Relaxed structures: amorphous Zr57La32Al11 oxide

A learned potential made each cell by melting and quenching, and DFT then relaxed it at 0 K.

A cell of the glass, with its volume free (Al4La12O66Zr21), relaxed in r2SCAN+rVV10:
103
Lattice="11.2469 0 0 0 11.2469 0 0 0 11.2469" pbc="T T T"
O 0.759 3.572 0.024
O 3.888 7.135 0.076
Zr 7.901 7.775 0.205
O 11.044 1.066 0.285
O 3.33 4.489 0.294
O 3.652 1.242 0.508
Zr 4.7 2.95 0.467
La 0.397 9.953 0.592
O 8.468 4.029 0.667
Al 0.738 2.26 1.189
O 0.425 7.545 1.198
La 8.883 1.762 1.405
O 4.986 10.155 1.53
O 6.489 6.911 1.571
Al 6.704 10.41 1.559
O 8.953 6.671 1.656
Zr 6.97 4.876 1.862
O 7.745 9.14 2.147
Zr 3.358 0.043 2.166
O 5.587 3.411 2.228
La 2.599 6.468 2.188
O 1.623 1.221 2.298
O 10.787 2.659 2.403
O 7.373 0.422 2.548
O 2.224 9.669 2.509
O 10.405 10.967 2.538
O 11.165 5.24 2.709
Zr 10.611 7.129 2.874
O 8.144 3.746 3.259
Zr 7.544 7.47 3.427
O 2.654 4.708 3.509
O 4.201 0.95 3.668
Zr 0.156 1.012 3.934
Zr 10.106 3.941 3.896
O 6.502 5.68 3.873
Zr 8.875 10.527 3.885
La 6.243 1.949 4.047
O 0.886 7.696 3.999
O 9.346 8.5 4.03
O 3.682 7.484 4.081
O 9.372 1.588 4.21
O 9.055 6.021 4.361
Zr 2.426 9.034 4.581
O 6.421 8.328 4.78
O 0.494 2.931 4.855
O 1.703 11.244 4.926
Al 7.699 4.891 5.162
O 7.514 11.09 5.219
Zr 2.147 4.217 5.302
O 10.372 10.791 5.34
O 4.057 9.989 5.376
Zr 5.1 6.806 5.474
O 6.775 3.422 5.689
Zr 3.58 0.72 5.753
O 3.419 2.757 5.781
O 9.286 3.966 5.872
O 0.574 5.602 6.091
La 10.405 7.618 6.128
O 3.676 5.439 6.174
O 5.448 1.035 6.384
O 6.896 6.007 6.37
O 1.597 8.634 6.4
La 8.46 1.63 6.549
La 6.117 9.865 6.678
O 4.736 7.799 7.134
La 0.627 10.768 7.188
La 5.13 3.6 7.427
Zr 10.706 4.298 7.367
O 8.233 8.443 7.428
O 10.564 2.092 7.536
O 2.797 0.285 7.622
O 1.567 3.965 7.71
O 9.543 5.997 7.669
La 2.404 6.711 7.749
O 10.811 8.805 8.077
O 7.894 11.005 8.221
Zr 7.654 6.614 8.253
O 7.037 2.397 8.465
O 6.67 4.91 8.717
Zr 9.211 9.542 8.95
O 3.809 5.298 9.054
O 5.054 11.065 9.238
O 10.535 11.094 9.177
O 9.838 3.858 9.327
O 1.496 1.872 9.502
Zr 3.166 0.734 9.579
Zr 10.65 1.85 9.609
O 4.03 2.668 9.566
O 1.089 5.74 9.587
Zr 6.839 0.721 9.671
Zr 2.15 3.939 9.668
O 6.746 7.992 9.745
Zr 7.721 3.766 9.993
O 8.484 6.179 10.228
O 8.729 1.685 10.298
O 2.507 10.298 10.589
Al 4.434 5.632 10.661
La 4.717 9.113 10.652
O 9.548 8.861 10.855
O 6.472 2.197 11.1
La 10.61 5.557 11.137
O 7.097 10.426 11.092
O 5.922 4.766 11.188

A cell of the glass, with its volume free (Al4La12O66Zr21), relaxed in r2SCAN+rVV10:
103
Lattice="11.1375 0 0 0 11.1375 0 0 0 11.1375" pbc="T T T"
O 3.463 5.4 0.01
O 3.94 2.55 0.096
La 2.235 7.582 0.324
O 9.795 3.973 0.51
O 4.96 10.992 0.637
O 1.187 3.453 0.669
Al 0.178 4.884 0.734
O 8.721 8.048 0.668
O 0.43 8.976 0.697
Zr 3.056 0.707 0.762
Zr 10.842 1.978 0.757
Al 9.873 9.437 0.964
La 6.441 8.638 1.233
O 7.77 10.747 1.457
O 10.325 0.106 1.61
Zr 3.814 4.06 1.573
O 7.731 5.457 1.619
La 6.288 1.51 1.892
O 0.29 6.035 2.024
O 2.609 10.783 2.411
O 3.196 2.093 2.514
O 5.569 3.617 2.498
O 4.651 6.028 2.584
O 2.301 4.471 2.795
O 2.468 7.556 2.756
O 9.699 9.042 2.793
O 11.032 2.432 2.861
La 9.419 6.657 2.979
O 5.068 9.451 3.095
Zr 6.454 5.219 3.262
O 6.71 7.414 3.28
La 0.971 9.421 3.333
Zr 9.032 10.93 3.271
O 8.274 1.669 3.672
Zr 1.715 2.736 3.831
Zr 4.263 7.707 3.834
Zr 1.505 6.01 3.937
O 5.576 1.063 3.97
O 8.383 4.627 4.117
Zr 3.969 11.01 4.061
Zr 9.644 3.081 4.367
O 11.036 4.689 4.533
O 0.176 7.451 4.469
O 10.529 11.026 4.642
Al 7.073 8.348 4.726
O 3.059 9.288 4.723
O 7.819 9.965 4.789
O 2.403 1.054 5.012
O 2.234 4.192 5.238
O 3.104 6.661 5.234
O 8.39 7.25 5.212
O 6.038 5.119 5.274
O 0.206 2.393 5.531
O 5.601 8.127 5.654
La 6.843 1.066 5.873
O 4.733 11.12 6.07
Zr 0.716 0.454 6.241
La 9.782 8.763 6.208
O 0.773 9.532 6.204
O 8.814 2.926 6.32
Zr 0.636 4.207 6.614
La 4.12 4.705 6.583
La 8.007 5.312 6.596
La 2.722 8.472 6.9
O 10.389 5.776 6.999
O 5.442 2.53 7.141
Zr 3.732 1.152 7.332
O 2.457 2.735 7.418
Al 5.864 8.048 7.404
O 10.443 0.567 7.674
O 2.165 11.027 7.718
O 1.793 5.463 7.784
O 7.579 8.064 7.75
O 5.168 6.519 7.952
O 4.707 9.185 8.071
Zr 9.385 2.284 8.305
O 7.646 0.974 8.401
O 11.041 3.423 8.405
O 10.208 8.33 8.473
Zr 0.137 6.527 8.739
O 7.841 3.744 8.881
O 4.448 4.202 8.907
O 1.594 8.005 9.019
O 4.669 0.882 9.121
Zr 5.908 2.744 9.301
La 0.607 10.249 9.529
La 2.202 3.654 9.656
O 9.369 6.177 9.683
Zr 8.484 8.087 9.658
Zr 4.674 9.975 9.912
Zr 5.077 5.984 9.961
O 6.821 9.63 10.067
Zr 7.947 0.218 10.289
O 9.626 1.536 10.264
O 6.955 6.731 10.304
O 9.463 9.951 10.364
O 0.816 5.72 10.465
O 2.797 10.123 10.585
O 6.106 4.361 10.759
Zr 8.084 4.961 10.825
O 4.584 7.974 10.76
O 1.248 1.092 10.902
O 6.936 1.86 10.852

A cell of the glass, with its volume free (Al4La12O66Zr21), relaxed in r2SCAN+rVV10:
103
Lattice="11.1849 0 0 0 11.1849 0 0 0 11.1849" pbc="T T T"
Al 4.261 0.878 0.01
O 3.081 8.042 0.183
Zr 5.047 4.358 0.296
O 0.401 5.785 0.268
O 1.131 2.006 0.447
O 3.893 2.578 0.468
La 7.409 7.383 0.457
O 9.598 10.808 0.576
Zr 7.424 10.943 0.73
Zr 2.262 6.299 0.814
O 5.355 0.093 1.136
Zr 10.536 8.996 1.179
O 6.586 4.454 1.51
O 0.847 10.577 1.532
O 9.759 3.545 1.654
O 4.086 5.694 1.828
O 7.752 9.356 1.819
O 9.622 7.03 1.903
O 7.705 1.38 2.001
Zr 2.26 2.575 2.093
O 1.155 7.711 2.073
La 3.082 9.69 2.074
Zr 10.605 5.356 2.15
O 1.719 4.811 2.277
O 2.996 0.835 2.53
O 6.627 7.079 2.699
O 10.321 9.272 3.239
O 0.591 2.597 3.28
Zr 8.606 2.705 3.257
La 5.45 1.007 3.392
Zr 6.715 5.241 3.399
O 8.779 4.882 3.53
O 3.703 3.233 3.585
La 0.178 0.175 3.667
Zr 3.29 5.258 3.678
O 4.58 10.021 3.807
O 6.808 3.09 4.037
Zr 0.562 7.923 4.049
La 7.755 8.737 4.018
O 0 5.8 4.12
O 1.758 9.605 4.11
O 9.382 1.345 4.485
O 2.489 6.941 4.576
O 7.143 10.983 4.657
O 5.082 5.381 4.774
O 7.531 6.368 5.114
Zr 0.778 3.204 5.225
O 9.804 7.737 5.244
O 1.435 1.302 5.38
Zr 9.473 5.691 5.438
O 9.987 3.664 5.544
O 2.315 4.503 5.456
La 3.613 9.277 5.717
Zr 8.213 0.591 6.117
O 6.057 8.589 6.068
O 0.976 8.224 6.245
O 10.07 10.397 6.183
Zr 5.964 6.649 6.348
La 4.366 3.407 6.445
Al 10.465 8.711 6.537
Zr 1.874 6.288 6.645
O 3.914 7.042 6.844
O 6.642 1.962 6.873
O 11.163 5.625 6.979
O 0.675 2.892 7.301
O 4.907 10.602 7.258
La 0.609 0.539 7.355
O 8.585 5.189 7.365
O 9.504 1.539 7.516
Zr 9.887 3.519 7.681
O 5.486 5.043 7.66
O 7.594 10.715 7.825
O 3.249 1.923 7.89
O 2.89 4.868 7.915
O 9.968 8.342 8.113
O 2.471 10.41 8.147
O 6.703 7.22 8.212
Al 3.871 0.342 8.286
Zr 6.181 9.25 8.288
O 1.973 7.18 8.789
Zr 6.8 1.752 8.868
Zr 4.099 6.349 8.906
Zr 7.196 5.034 8.999
O 8.271 3.239 9.054
O 4.395 8.467 9.075
La 1.903 3.309 9.428
La 10.499 6.505 9.426
La 9.423 10.171 9.404
O 10.834 3.94 9.46
O 5.04 0.752 9.595
O 0.138 0.782 9.675
Zr 2.415 8.983 9.656
O 5.904 3.4 9.813
O 7.019 9.5 10.234
O 7.96 0.919 10.262
O 8.459 5.743 10.302
O 5.663 5.962 10.303
O 3.196 5.146 10.513
O 0.629 9.468 10.479
O 9.5 8.24 10.792
O 2.846 11.03 10.85
La 9.783 2.347 10.93
Al 1.06 0.182 11.116

A cell of the glass, with its volume free (Al4La12O66Zr21), relaxed in r2SCAN+rVV10:
103
Lattice="11.1377 0 0 0 11.1377 0 0 0 11.1377" pbc="T T T"
O 7.348 0.782 0.121
La 6.779 9.447 0.069
O 10.028 1.875 0.216
O 6.813 6.811 0.181
O 9.634 5.12 0.539
Zr 3.624 8.044 0.551
Zr 0.289 8.906 0.681
O 4.576 9.895 0.69
Zr 8.772 3.424 0.777
O 9.123 9.748 0.812
O 4.734 2.232 0.949
La 3.341 4.373 0.93
O 6.782 3.803 1.083
O 0.275 10.971 1.08
O 9.98 7.482 1.256
O 1.509 7.433 1.425
Zr 3.67 0.409 1.483
Zr 9.294 0.458 1.657
O 2.045 1.853 1.819
O 1.31 4.601 1.854
O 4.138 6.749 2.023
Zr 10.873 5.84 2.193
O 8.198 2.068 2.408
La 6.438 6.085 2.465
O 6.929 8.643 2.505
O 2.575 10.125 2.476
O 5.522 0.453 2.591
Zr 6.095 2.526 2.68
O 10.176 3.894 2.662
Zr 9.01 8.591 2.831
O 11.061 9.132 2.852
O 10.633 1.368 3.072
O 4.694 4.074 3.068
Zr 1.004 2.983 3.214
O 8.546 10.62 3.347
O 8.727 6.578 3.428
Zr 0.806 10.896 3.394
La 2.434 7.831 3.647
O 7.428 4.111 3.68
Zr 5.936 10.036 3.912
O 0.372 6.439 4.01
Zr 9.11 2.893 4.209
O 2.265 4.084 4.299
O 4.805 8.434 4.411
O 1.837 1.173 4.554
Al 3.881 4.737 4.602
O 6.26 2.177 4.712
O 5.597 5.76 4.876
O 4.506 11.074 4.939
O 9.128 8.696 4.954
O 10.967 3.288 5.055
O 1.903 9.656 5.059
O 10.745 10.74 5.12
Al 8.904 10.711 5.221
O 8.899 1.381 5.403
O 3.154 6.293 5.376
Al 2.862 11.11 5.427
Zr 6.45 4.021 5.543
Zr 8.748 6.735 5.487
O 7.078 10.411 5.561
O 4.391 3.683 5.978
O 8.496 4.626 6.019
La 0.935 5.21 5.972
Zr 4.929 7.332 6.198
O 7.093 7.438 6.408
La 0.202 1.477 6.645
La 0.054 9.025 6.619
La 5.609 1.046 6.717
O 10.338 6.869 6.662
O 2.895 0.434 7.111
O 9.172 10.266 7.165
O 5.174 9.076 7.268
O 6.66 3.164 7.387
O 1.294 3.283 7.528
Zr 7.253 9.318 7.5
O 4.703 6.074 7.831
O 2.151 8.532 7.838
O 9.553 2.284 7.907
Zr 8.45 3.952 8.115
La 3.669 3.781 8.15
O 1.627 5.543 8.43
O 6.745 11.03 8.484
O 7.408 5.65 8.822
O 10.174 4.785 8.919
La 3.574 10.297 8.936
O 4.775 1.8 9.022
Al 0.656 4.136 8.961
O 0.294 0.522 9.198
La 8.963 0.607 9.275
Zr 1.795 7.323 9.307
O 7.923 8.662 9.258
Zr 5.635 6.24 9.669
O 11.103 7.936 9.891
O 7.932 3.04 9.954
O 4.916 8.208 10
O 5.027 4.303 10.129
La 9.076 6.745 10.099
O 1.499 3.314 10.278
Zr 6.009 2.397 10.469
O 3.273 6.355 10.518
O 2.163 9.011 10.624
O 2.828 0.549 10.755
Zr 0.993 1.367 10.846

A cell of the glass, with its volume free (Al4La12O66Zr21), relaxed in r2SCAN+rVV10:
103
Lattice="11.2385 0 0 0 11.2385 0 0 0 11.2385" pbc="T T T"
O 6.839 3.402 0.014
Zr 4.79 0.518 0.296
O 5.773 6.329 0.292
La 1.881 9.532 0.272
La 1.279 5.463 0.461
O 8.866 6.55 0.703
O 10.025 1.635 0.805
O 6.617 8.831 0.819
O 1.116 0.512 0.921
Al 1.953 2.062 0.925
La 9.076 3.736 0.908
O 8.877 10.306 0.973
O 3.989 10.206 1.279
O 3.636 1.831 1.413
Zr 4.753 8.184 1.559
O 1.105 3.366 1.686
La 5.41 4.279 1.85
Zr 10.45 0.131 2.013
O 6.117 0.566 2.014
O 0.164 9.435 2.044
Zr 7.313 10.166 2.349
O 9.985 4.915 2.63
O 7.523 3.562 2.706
O 1.374 6.187 2.721
La 9.893 7.326 2.652
O 2.861 8.448 2.773
O 4.92 6.623 2.872
O 5.602 9.211 3.244
O 8.657 0.308 3.297
La 4.171 0.305 3.533
O 3.407 4.519 3.491
O 5.24 2.565 3.685
O 7.611 6.286 3.712
O 8.16 8.835 3.662
O 0.375 0.145 3.836
La 0.775 4.122 3.778
Zr 1.294 9.341 3.809
Zr 7.26 1.928 4.005
Zr 3.105 6.53 3.979
O 9.465 2.756 4.331
Zr 8.718 4.733 4.344
Zr 6.37 7.693 4.537
O 10.766 8.703 4.614
Al 4.047 3.39 4.7
O 6.058 0.301 4.776
O 2.884 2.052 4.933
O 10.471 5.927 4.851
O 1.769 7.732 5.128
O 2.452 10.443 5.135
O 7.154 3.542 5.267
O 4.454 7.391 5.359
La 9.184 10.191 5.452
Zr 1.282 0.896 5.689
O 0.403 2.8 5.732
O 2.429 5.193 5.915
O 8.026 1.102 6.027
O 4.847 4.273 6.016
O 6.754 9.156 6.056
Zr 11.179 7.313 6.154
Zr 9.609 2.352 6.324
O 6.971 6.595 6.405
O 10.64 0.526 6.482
O 9.011 4.513 6.508
Zr 6.337 11.222 6.773
Zr 6.738 4.651 6.921
La 3.164 8.635 6.908
O 9.442 8.219 6.979
Al 3.867 5.102 7.249
O 4.389 10.713 7.294
La 1.2 4.037 7.496
O 0.955 8.529 7.562
O 1.881 1.18 7.665
O 5.742 1.634 7.85
O 11.017 5.974 7.83
Zr 7.494 8.156 7.781
O 10.454 2.97 8.128
O 7.673 10.35 8.062
O 3.309 3.586 8.244
O 3.191 6.513 8.208
Zr 3.743 1.02 8.418
O 5.344 5.161 8.388
O 7.7 3.682 8.48
Zr 9.48 4.819 8.629
O 8.272 6.388 9.016
O 5.926 7.825 9.133
La 10.67 8.096 9.281
O 8.71 1.406 9.594
Zr 6.824 2.271 9.625
La 11.135 1.395 9.774
Zr 4.505 6.53 9.809
O 8.415 8.716 9.755
O 10.529 10.446 9.92
Al 3.452 3.45 9.993
O 3.397 11.107 10.015
O 4.657 2.186 10.107
Zr 8.422 10.7 10.171
O 10.528 4.557 10.347
O 1.944 2.662 10.45
O 6.525 0.3 10.481
O 3.566 4.898 10.916
Zr 7.44 7.272 10.876
O 0.656 7.552 11.085
O 3.551 7.82 11.124

A cell of the glass, with its volume free (Al5La11O66Zr21), relaxed in r2SCAN+rVV10:
103
Lattice="11.2354 0 0 0 11.2354 0 0 0 11.2354" pbc="T T T"
O 4.247 6.877 0.078
O 2.81 10.089 0.143
O 1.347 6.807 0.281
La 6.454 1.029 0.351
La 6.159 5.443 0.429
O 7.679 3.258 0.615
O 8.985 8.846 0.649
O 6.047 9.816 0.643
O 8.853 0.458 0.705
O 3.158 1.646 0.666
O 8.485 5.808 0.669
O 10.55 3.817 0.856
Zr 3.024 6.038 1.456
O 0.278 9.734 1.503
Zr 1.937 0.258 1.582
O 0.123 1.318 1.71
O 1.657 4.456 1.735
Zr 8.818 4.338 2.035
Al 9.67 1.065 2.108
O 4.538 4.888 2.15
O 5.846 1.054 2.541
O 6.208 6.95 2.457
La 4.908 9.13 2.479
Zr 9.718 9.236 2.599
Zr 0.426 3.13 2.725
O 3.085 7.636 2.672
O 9.273 2.512 2.935
O 9.308 7.141 2.852
O 3.03 10.668 2.949
La 4.233 2.755 2.962
O 2.123 1.915 3.135
Al 7.619 7.583 3.227
O 7.639 9.346 3.214
O 7.324 4.522 3.403
O 9.567 11.121 3.394
O 10.326 4.747 3.514
O 1.322 6.241 4.258
Zr 5.933 5.651 4.429
La 6.804 0.241 4.481
Zr 10.608 6.556 4.481
O 10.305 8.695 4.54
O 0.058 2.473 4.688
Zr 2.705 7.509 4.703
O 7.316 7.155 4.872
O 4.716 7.343 4.918
O 4.988 9.982 4.853
O 4.406 4.355 4.962
O 1.847 9.256 5.194
La 3.076 0.19 5.254
O 4.933 1.713 5.27
La 10.654 0.237 5.487
La 9.022 3.649 5.467
O 8.36 1.327 6.017
O 9.373 6.097 5.981
Al 0.877 3.091 6.142
O 6.858 4.699 6.121
O 2.514 2.55 6.154
Al 4.197 3.092 6.195
O 0.224 4.681 6.311
La 8.65 8.411 6.483
Zr 5.076 8.779 6.595
O 3.097 7.573 6.855
O 6.777 10.206 6.861
O 0.053 7.627 6.954
O 9.541 10.432 7.118
O 11.09 2.104 7.21
Zr 1.513 8.937 7.234
O 3.592 10.169 7.251
O 1.022 10.919 7.266
O 6.407 7.41 7.353
Zr 7.447 5.696 7.733
Zr 8.014 0.337 7.821
Zr 10.757 5.811 7.849
O 4.508 3.301 7.928
O 9.091 4.345 7.889
O 8.978 7.015 8.423
Zr 0.591 1.086 8.783
O 7.219 1.991 8.847
O 1.307 5.638 8.864
O 4.763 8.654 8.947
Al 5.896 3.132 8.957
O 2.687 1.027 9.061
La 3.412 6.508 9.072
O 6.581 4.732 9.249
O 2.137 8.694 9.21
O 9.71 0.93 9.257
Zr 3.569 10.41 9.348
O 8.045 10.086 9.448
O 5.359 11.102 9.714
O 0.938 2.878 9.924
La 9.135 3.2 9.989
O 10.299 5.475 9.996
O 10.661 8.548 10.069
Zr 6.354 9.132 10.085
Zr 3.177 2.655 10.214
O 7.088 7.283 10.288
O 0.495 10.891 10.303
O 5.169 2.844 10.54
Zr 9.098 7.176 10.564
Zr 9.75 10.44 10.58
O 2.938 4.627 10.703
Zr 0.801 4.785 10.884
Zr 1.177 8.8 11.075
